Relaxed structures: Fm-3m Pb(100) on R-3m Bi(01-12)

9 cells of Pb(100) on 5 of Bi(01-12), with [01-1] along [4-3-11]; the film is strained by +1.8% and −3.9% in the plane and +2.1% along its normal. The learned potential PET-MAD placed the film on the substrate, for up to three pairs of terminations. DFT then relaxed up to 6 Å on each side of the interface, with the rest of the substrate held and the rest of the film rigid, and the same atoms of each slab alone.

The interface (Bi40Pb45), relaxed in r2SCAN+rVV10:
85
Lattice="-9.0474 4.7916 0 -4.5237 -9.5832 0 0 0 35.84" pbc="T T F"
Bi -9.057 -6.556 6.54
Bi -4.533 -6.556 6.54
Bi -9.057 -1.764 6.54
Bi -4.533 -1.764 6.54
Bi -9.057 3.027 6.54
Bi -11.318 -4.536 6.603
Bi -6.794 -4.536 6.603
Bi -2.271 -4.536 6.603
Bi -6.794 0.256 6.603
Bi -2.271 0.256 6.603
Bi -9.055 -6.973 9.616
Bi -4.531 -6.974 9.616
Bi -9.055 -2.182 9.616
Bi -4.531 -2.182 9.616
Bi -9.055 2.61 9.616
Bi -11.317 -4.241 9.653
Bi -6.793 -4.241 9.653
Bi -2.27 -4.241 9.653
Bi -6.793 0.551 9.653
Bi -2.27 0.551 9.653
Bi -9.039 -6.64 12.927
Bi -4.504 -1.876 12.944
Bi -4.51 -6.639 12.979
Bi -11.331 -4.586 12.996
Bi -6.805 -4.581 12.976
Bi -2.27 -4.583 13.037
Bi -9.038 -1.872 13.008
Bi -6.796 0.184 13.015
Bi -2.27 0.184 12.957
Bi -9.025 2.921 12.964
Bi -9.048 -6.984 16.129
Bi -2.25 0.505 16.143
Bi -4.537 -7.029 16.164
Bi -11.265 -4.28 16.209
Bi -6.751 -4.281 16.189
Bi -2.256 -4.282 16.224
Bi -9.042 -2.205 16.192
Bi -4.543 -2.2 16.17
Bi -6.757 0.546 16.189
Bi -9.079 2.585 16.186
Pb -7.928 3.898 19.249
Pb -4.88 -5.726 19.339
Pb -7.873 -4.067 19.34
Pb -10.894 -2.501 19.325
Pb -3.455 -2.496 19.33
Pb -6.439 -0.836 19.34
Pb -9.48 0.722 19.328
Pb -1.894 0.652 19.397
Pb -4.906 2.369 19.381
Pb -4.139 -8.067 21.706
Pb -7.157 -6.462 21.744
Pb -10.203 -4.862 21.742
Pb -2.633 -4.877 21.747
Pb -5.662 -3.281 21.719
Pb -8.691 -1.688 21.748
Pb -1.12 -1.705 21.737
Pb -4.171 -0.105 21.749
Pb -7.182 1.505 21.704
Pb -4.907 -5.678 24.32
Pb -7.922 -4.081 24.32
Pb -10.938 -2.484 24.32
Pb -3.399 -2.484 24.32
Pb -6.415 -0.887 24.32
Pb -9.43 0.711 24.32
Pb -1.891 0.711 24.32
Pb -4.907 2.308 24.32
Pb -7.922 3.905 24.32
Pb -4.157 -8.074 26.933
Pb -7.173 -6.477 26.933
Pb -10.189 -4.88 26.933
Pb -2.65 -4.88 26.933
Pb -5.665 -3.283 26.933
Pb -8.681 -1.685 26.933
Pb -1.142 -1.685 26.933
Pb -4.157 -0.088 26.933
Pb -7.173 1.509 26.933
Pb -4.909 -5.681 29.353
Pb -7.925 -4.084 29.353
Pb -10.941 -2.487 29.353
Pb -3.401 -2.487 29.353
Pb -6.417 -0.889 29.353
Pb -9.433 0.708 29.353
Pb -1.893 0.708 29.353
Pb -4.909 2.305 29.353
Pb -7.925 3.902 29.353

The slab of R-3m Bi(01-12) alone (Bi40), relaxed in r2SCAN+rVV10:
40
Lattice="-9.0474 4.7916 0 -4.5237 -9.5832 0 0 0 23.04" pbc="T T F"
Bi -9.057 -6.556 6.697
Bi -4.533 -6.556 6.697
Bi -9.057 -1.764 6.697
Bi -4.533 -1.764 6.697
Bi -9.057 3.027 6.697
Bi -11.318 -4.536 6.76
Bi -6.794 -4.536 6.76
Bi -2.271 -4.536 6.76
Bi -6.794 0.256 6.76
Bi -2.271 0.256 6.76
Bi -9.055 -6.973 9.773
Bi -4.531 -6.974 9.773
Bi -11.317 -4.241 9.81
Bi -6.793 -4.241 9.81
Bi -2.27 -4.241 9.81
Bi -9.055 -2.182 9.773
Bi -4.531 -2.182 9.773
Bi -6.793 0.551 9.81
Bi -2.27 0.551 9.81
Bi -9.055 2.61 9.773
Bi -9.04 -6.584 13.156
Bi -4.517 -6.584 13.156
Bi -11.335 -4.521 13.24
Bi -6.811 -4.521 13.24
Bi -2.287 -4.521 13.24
Bi -9.04 -1.792 13.156
Bi -4.517 -1.792 13.156
Bi -6.811 0.271 13.24
Bi -2.287 0.271 13.24
Bi -9.04 2.999 13.156
Bi -9.07 -6.942 16.238
Bi -4.547 -6.941 16.238
Bi -9.07 -2.15 16.238
Bi -4.547 -2.15 16.238
Bi -9.07 2.642 16.238
Bi -11.297 -4.176 16.329
Bi -6.774 -4.176 16.329
Bi -2.25 -4.176 16.329
Bi -6.774 0.616 16.329
Bi -2.25 0.616 16.329

The strained slab of Fm-3m Pb(100) alone (Pb45), relaxed in r2SCAN+rVV10:
45
Lattice="-9.0474 4.7916 0 -4.5237 -9.5832 0 0 0 24" pbc="T T F"
Pb -4.907 -5.68 7.021
Pb -7.922 -4.081 7.021
Pb -10.938 -2.485 7.021
Pb -3.399 -2.485 7.021
Pb -6.414 -0.886 7.021
Pb -9.43 0.71 7.021
Pb -1.891 0.709 7.021
Pb -4.906 2.308 7.021
Pb -7.922 3.904 7.021
Pb -4.153 -8.075 9.331
Pb -7.168 -6.478 9.331
Pb -10.184 -4.88 9.331
Pb -2.645 -4.881 9.331
Pb -5.66 -3.283 9.331
Pb -8.677 -1.686 9.331
Pb -1.137 -1.686 9.331
Pb -4.153 -0.089 9.331
Pb -7.168 1.508 9.331
Pb -4.902 -5.681 11.992
Pb -7.918 -4.084 11.992
Pb -10.934 -2.487 11.992
Pb -3.394 -2.487 11.992
Pb -6.41 -0.889 11.992
Pb -9.426 0.708 11.992
Pb -1.886 0.708 11.992
Pb -4.902 2.305 11.992
Pb -7.918 3.902 11.992
Pb -4.153 -8.077 14.605
Pb -7.169 -6.48 14.605
Pb -10.185 -4.883 14.605
Pb -2.645 -4.883 14.605
Pb -5.661 -3.286 14.605
Pb -8.677 -1.688 14.605
Pb -1.137 -1.688 14.605
Pb -4.153 -0.091 14.605
Pb -7.169 1.506 14.605
Pb -4.905 -5.684 17.026
Pb -7.92 -4.087 17.026
Pb -10.936 -2.49 17.026
Pb -3.397 -2.49 17.026
Pb -6.413 -0.892 17.026
Pb -9.428 0.705 17.026
Pb -1.889 0.705 17.026
Pb -4.905 2.302 17.026
Pb -7.92 3.899 17.026
